Relaxed crystal structures

Na2NiSe2 (C2/m), relaxed in r2SCAN+rVV10:
{"group": "C2/m", "cell": {"a": 13.294, "b": 5.962, "c": 6.233, "beta": 117.19}, "sites": [["Na", "4i", 0.1358, 0, 0.4579], ["Na", "4i", 0.3532, 0, 0.1791], ["Ni", "4g", 0, 0.2693, 0], ["Se", "4i", 0.109, 0, 0.9065], ["Se", "4i", 0.3838, 0, 0.6728]]}

Cs2NiSe2 (P-1), relaxed in r2SCAN+rVV10:
{"group": "P-1", "cell": {"a": 6.458, "b": 7.326, "c": 8.257, "alpha": 113.79, "beta": 109.26, "gamma": 90.26}, "sites": [["Cs", "2i", 0.125, 0.4715, 0.2874], ["Cs", "2i", 0.3668, 0.1899, 0.692], ["Ni", "2i", 0.2672, 0.9993, 0.0002], ["Se", "2i", 0.0751, 0.9232, 0.1794], ["Se", "2i", 0.4183, 0.7392, 0.808]]}

Tl2FeSe2 (C2/m), relaxed in r2SCAN+rVV10:
{"group": "C2/m", "cell": {"a": 13.075, "b": 5.338, "c": 8.57, "beta": 116.93}, "sites": [["Tl", "4i", 0.1085, 0, 0.441], ["Tl", "4i", 0.3423, 0, 0.2497], ["Fe", "4g", 0, 0.254, 0], ["Se", "4i", 0.123, 0, 0.9165], ["Se", "4i", 0.3751, 0, 0.7422]]}

Tl2ZnSe2 (C2/m), no spin, relaxed in r2SCAN+rVV10:
{"group": "C2/m", "cell": {"a": 13.896, "b": 6.253, "c": 6.821, "beta": 109.01}, "sites": [["Tl", "4i", 0.1421, 0, 0.4421], ["Tl", "4i", 0.3258, 0, 0.1687], ["Zn", "4g", 0, 0.2539, 0], ["Se", "4i", 0.0969, 0, 0.8536], ["Se", "4i", 0.3858, 0, 0.748]]}

Cs2CrAs2 (Ibam), relaxed in r2SCAN+rVV10:
{"group": "Ibam", "cell": {"a": 7.636, "b": 14.259, "c": 6.48}, "sites": [["Cs", "8j", 0.1504, 0.3465, 0], ["Cr", "4a", 0, 0, 0.25], ["As", "8j", 0.1648, 0.0888, 0]]}

Cs2CrSe2 (Ibam), relaxed in r2SCAN+rVV10:
{"group": "Ibam", "cell": {"a": 7.264, "b": 14.61, "c": 6.683}, "sites": [["Cs", "8j", 0.156, 0.3538, 0], ["Cr", "4a", 0, 0, 0.25], ["Se", "8j", 0.1522, 0.1057, 0]]}

Cs2CrSe2 (Ibam), relaxed in r2SCAN:
{"group": "Ibam", "cell": {"a": 7.344, "b": 14.785, "c": 6.755}, "sites": [["Cs", "8j", 0.1592, 0.3536, 0], ["Cr", "4a", 0, 0, 0.25], ["Se", "8j", 0.1505, 0.1045, 0]]}

Cs2CrS2 (Ibam), relaxed in r2SCAN+rVV10:
{"group": "Ibam", "cell": {"a": 7.029, "b": 14.139, "c": 6.394}, "sites": [["Cs", "8j", 0.1559, 0.3509, 0], ["Cr", "4a", 0, 0, 0.25], ["S", "8j", 0.1482, 0.1027, 0]]}
